Relaxed structures from a DFT study of a single Ru adatom at an A step (with a square microfacet), with In in every third site of its edge, of Ru(0001)

They can include metastable forms and reference structures, such as a clean host or a free molecule. Learned potentials proposed many of the starting structures, and made any amorphous part.

A clean slab (InRu107, net moment 0.3 μB), relaxed in r2SCAN+rVV10 with the first 54 atoms held:
108
Lattice="8.0898 0 0 0 19.1606 0 0 0 24.5" pbc="T T F"
Ru 0 9.274 2
Ru 2.697 9.274 2
Ru 5.393 9.274 2
Ru 1.348 0.453 2.173
Ru 4.045 0.453 2.173
Ru 6.742 0.453 2.173
Ru 1.348 11.552 2.518
Ru 4.045 11.552 2.518
Ru 6.742 11.552 2.518
Ru 0 2.73 2.691
Ru 2.697 2.73 2.691
Ru 5.393 2.73 2.691
Ru 0 13.829 3.037
Ru 2.697 13.829 3.037
Ru 5.393 13.829 3.037
Ru 1.348 5.007 3.21
Ru 4.045 5.007 3.21
Ru 6.742 5.007 3.21
Ru 1.348 16.106 3.555
Ru 4.045 16.106 3.555
Ru 6.742 16.106 3.555
Ru 0 7.284 3.728
Ru 2.697 7.284 3.728
Ru 5.393 7.284 3.728
Ru 0 18.383 4.073
Ru 2.697 18.383 4.073
Ru 5.393 18.383 4.073
Ru 1.348 9.561 4.246
Ru 4.045 9.561 4.246
Ru 6.742 9.561 4.246
Ru 1.348 1.499 4.592
Ru 4.045 1.499 4.592
Ru 6.742 1.499 4.592
Ru 0 11.838 4.765
Ru 2.697 11.838 4.765
Ru 5.393 11.838 4.765
Ru 0 3.776 5.11
Ru 2.697 3.776 5.11
Ru 5.393 3.776 5.11
Ru 1.348 14.116 5.283
Ru 4.045 14.116 5.283
Ru 6.742 14.116 5.283
Ru 1.348 6.053 5.629
Ru 4.045 6.053 5.629
Ru 6.742 6.053 5.629
Ru 0 16.393 5.801
Ru 2.697 16.393 5.801
Ru 5.393 16.393 5.801
Ru 0 8.33 6.147
Ru 2.697 8.33 6.147
Ru 5.393 8.33 6.147
Ru 1.348 18.67 6.32
Ru 4.045 18.67 6.32
Ru 6.742 18.67 6.32
Ru 1.348 10.618 6.661
Ru 4.045 10.617 6.661
Ru 6.742 10.618 6.662
Ru 0 1.804 6.834
Ru 5.394 1.804 6.834
Ru 2.696 1.796 6.859
Ru 0.001 12.896 7.179
Ru 2.696 12.893 7.18
Ru 5.393 12.896 7.18
Ru 1.341 4.072 7.356
Ru 4.053 4.072 7.356
Ru 6.742 4.063 7.358
Ru 1.348 15.167 7.708
Ru 4.045 15.168 7.708
Ru 6.741 15.171 7.709
Ru 0.003 6.344 7.88
Ru 2.696 6.342 7.882
Ru 5.391 6.344 7.881
Ru 0.002 17.435 8.202
Ru 2.697 17.443 8.211
Ru 5.391 17.435 8.202
Ru 1.348 8.614 8.388
Ru 4.045 8.614 8.389
Ru 6.742 8.615 8.387
Ru 1.356 0.567 8.72
Ru 4.037 0.567 8.72
Ru 6.742 0.561 8.704
Ru 0.002 10.937 8.942
Ru 2.697 10.927 8.934
Ru 5.39 10.936 8.94
Ru 2.696 2.896 9.227
Ru 0 2.879 9.253
Ru 5.394 2.879 9.254
Ru 1.346 13.185 9.363
Ru 4.047 13.185 9.363
Ru 6.742 13.163 9.361
Ru 1.341 5.118 9.707
Ru 4.052 5.118 9.707
Ru 6.741 5.111 9.705
Ru 0.015 15.472 9.868
Ru 2.696 15.452 9.88
Ru 5.378 15.472 9.868
Ru 0.001 7.434 10.21
Ru 2.697 7.431 10.214
Ru 5.392 7.433 10.21
Ru 1.304 17.684 10.378
Ru 4.09 17.684 10.378
Ru 6.742 17.779 10.374
Ru 1.348 9.588 10.686
Ru 4.044 9.589 10.687
Ru 6.742 9.589 10.687
Ru 5.447 0.769 10.862
Ru 8.036 0.767 10.863
In 2.696 0.867 11.26

A clean slab (InRu107), relaxed in PBEsol with the first 54 atoms held:
108
Lattice="8.0733 0 0 0 19.1215 0 0 0 24.45" pbc="T T F"
Ru 0 9.256 1.996
Ru 2.691 9.256 1.996
Ru 5.382 9.256 1.996
Ru 1.345 0.452 2.168
Ru 4.037 0.452 2.168
Ru 6.728 0.452 2.168
Ru 1.345 11.528 2.513
Ru 4.037 11.528 2.513
Ru 6.728 11.528 2.513
Ru 0 2.725 2.686
Ru 2.691 2.725 2.686
Ru 5.382 2.725 2.686
Ru 0 13.8 3.03
Ru 2.691 13.8 3.03
Ru 5.382 13.8 3.03
Ru 1.345 4.997 3.203
Ru 4.037 4.997 3.203
Ru 6.728 4.997 3.203
Ru 1.345 16.073 3.548
Ru 4.037 16.073 3.548
Ru 6.728 16.073 3.548
Ru 0 7.269 3.72
Ru 2.691 7.269 3.72
Ru 5.382 7.269 3.72
Ru 0 18.345 4.065
Ru 2.691 18.345 4.065
Ru 5.382 18.345 4.065
Ru 1.345 9.542 4.238
Ru 4.037 9.542 4.238
Ru 6.728 9.542 4.238
Ru 1.345 1.496 4.582
Ru 4.037 1.496 4.582
Ru 6.728 1.496 4.582
Ru 0 11.814 4.755
Ru 2.691 11.814 4.755
Ru 5.382 11.814 4.755
Ru 0 3.769 5.1
Ru 2.691 3.769 5.1
Ru 5.382 3.769 5.1
Ru 1.345 14.087 5.272
Ru 4.037 14.087 5.272
Ru 6.728 14.087 5.272
Ru 1.345 6.041 5.617
Ru 4.037 6.041 5.617
Ru 6.728 6.041 5.617
Ru 0 16.359 5.79
Ru 2.691 16.359 5.79
Ru 5.382 16.359 5.79
Ru 0 8.313 6.135
Ru 2.691 8.313 6.135
Ru 5.382 8.313 6.135
Ru 1.345 18.632 6.307
Ru 4.037 18.632 6.307
Ru 6.728 18.632 6.307
Ru 1.345 10.595 6.648
Ru 4.037 10.595 6.648
Ru 6.728 10.596 6.648
Ru -0.001 1.799 6.821
Ru 2.691 1.791 6.845
Ru 5.383 1.799 6.821
Ru 0 12.869 7.167
Ru 2.691 12.866 7.167
Ru 5.382 12.869 7.167
Ru 1.338 4.062 7.343
Ru 4.044 4.062 7.343
Ru 6.728 4.054 7.345
Ru 1.346 15.134 7.692
Ru 4.036 15.134 7.692
Ru 6.728 15.137 7.694
Ru 0.002 6.329 7.866
Ru 2.691 6.327 7.869
Ru 5.38 6.329 7.866
Ru 0.002 17.399 8.186
Ru 2.691 17.408 8.196
Ru 5.38 17.399 8.186
Ru 1.345 8.596 8.372
Ru 4.037 8.596 8.372
Ru 6.728 8.597 8.371
Ru 1.352 0.565 8.703
Ru 4.03 0.565 8.703
Ru 6.728 0.56 8.686
Ru 0.002 10.912 8.924
Ru 2.691 10.903 8.917
Ru 5.38 10.912 8.924
Ru 0 2.868 9.24
Ru 2.691 2.886 9.212
Ru 5.382 2.868 9.24
Ru 6.728 13.139 9.347
Ru 1.344 13.16 9.349
Ru 4.038 13.16 9.349
Ru 1.339 5.108 9.69
Ru 4.043 5.108 9.69
Ru 6.728 5.102 9.689
Ru 0.014 15.437 9.85
Ru 5.368 15.437 9.85
Ru 2.691 15.419 9.862
Ru 0.001 7.411 10.191
Ru 2.691 7.41 10.195
Ru 5.381 7.411 10.191
Ru 1.301 17.647 10.359
Ru 4.081 17.647 10.359
Ru 6.728 17.734 10.354
Ru 1.345 9.565 10.665
Ru 4.037 9.565 10.665
Ru 6.728 9.565 10.666
Ru 5.44 0.758 10.838
Ru 8.015 0.758 10.838
In 2.691 0.861 11.238

A clean slab (InRu107), relaxed in RPBE with the first 54 atoms held:
108
Lattice="8.2032 0 0 0 19.4292 0 0 0 24.8435" pbc="T T F"
Ru 0 9.405 2.028
Ru 2.734 9.405 2.028
Ru 5.469 9.405 2.028
Ru 1.367 0.46 2.203
Ru 4.102 0.46 2.203
Ru 6.836 0.46 2.203
Ru 1.367 11.714 2.554
Ru 4.102 11.714 2.554
Ru 6.836 11.714 2.554
Ru 0 2.769 2.729
Ru 2.734 2.769 2.729
Ru 5.469 2.769 2.729
Ru 0 14.023 3.079
Ru 2.734 14.023 3.079
Ru 5.469 14.023 3.079
Ru 1.367 5.077 3.255
Ru 4.102 5.077 3.255
Ru 6.836 5.077 3.255
Ru 1.367 16.331 3.605
Ru 4.102 16.331 3.605
Ru 6.836 16.331 3.605
Ru 0 7.386 3.78
Ru 2.734 7.386 3.78
Ru 5.469 7.386 3.78
Ru 0 18.64 4.131
Ru 2.734 18.64 4.131
Ru 5.469 18.64 4.131
Ru 1.367 9.695 4.306
Ru 4.102 9.695 4.306
Ru 6.836 9.695 4.306
Ru 1.367 1.52 4.656
Ru 4.102 1.52 4.656
Ru 6.836 1.52 4.656
Ru 0 12.005 4.832
Ru 2.734 12.005 4.832
Ru 5.469 12.005 4.832
Ru 0 3.829 5.182
Ru 2.734 3.829 5.182
Ru 5.469 3.829 5.182
Ru 1.367 14.313 5.357
Ru 4.102 14.313 5.357
Ru 6.836 14.313 5.357
Ru 1.367 6.138 5.707
Ru 4.102 6.138 5.707
Ru 6.836 6.138 5.707
Ru 0 16.622 5.883
Ru 2.734 16.622 5.883
Ru 5.469 16.622 5.883
Ru 0 8.447 6.233
Ru 2.734 8.447 6.233
Ru 5.469 8.447 6.233
Ru 1.367 18.931 6.408
Ru 4.102 18.931 6.408
Ru 6.836 18.931 6.408
Ru 1.367 10.766 6.752
Ru 4.102 10.766 6.752
Ru 6.836 10.767 6.752
Ru 0 1.828 6.929
Ru 5.468 1.828 6.929
Ru 2.734 1.819 6.954
Ru 0.001 13.076 7.28
Ru 2.734 13.073 7.281
Ru 5.468 13.076 7.28
Ru 1.36 4.129 7.458
Ru 4.109 4.129 7.458
Ru 6.836 4.121 7.461
Ru 1.368 15.38 7.815
Ru 4.101 15.38 7.815
Ru 6.836 15.383 7.816
Ru 0.002 6.432 7.991
Ru 2.734 6.43 7.994
Ru 5.467 6.432 7.991
Ru 0.002 17.679 8.315
Ru 2.734 17.688 8.326
Ru 5.467 17.679 8.315
Ru 1.367 8.734 8.506
Ru 4.102 8.734 8.506
Ru 6.836 8.735 8.505
Ru 1.375 0.577 8.846
Ru 4.094 0.577 8.846
Ru 6.836 0.571 8.827
Ru 0.003 11.089 9.064
Ru 2.734 11.078 9.056
Ru 5.466 11.089 9.064
Ru 2.734 2.937 9.349
Ru 0.001 2.917 9.377
Ru 5.468 2.917 9.377
Ru 6.836 13.349 9.488
Ru 1.365 13.372 9.49
Ru 4.104 13.372 9.49
Ru 1.361 5.19 9.839
Ru 4.108 5.19 9.839
Ru 6.836 5.184 9.838
Ru 0.016 15.687 10.003
Ru 2.734 15.67 10.015
Ru 5.453 15.687 10.003
Ru 0.001 7.536 10.352
Ru 2.734 7.534 10.355
Ru 5.468 7.536 10.352
Ru 1.32 17.931 10.52
Ru 4.149 17.931 10.52
Ru 6.836 18.023 10.514
Ru 1.367 9.719 10.835
Ru 4.102 9.719 10.835
Ru 6.836 9.72 10.836
Ru 5.527 0.766 11.017
Ru 8.145 0.766 11.017
In 2.734 0.886 11.463
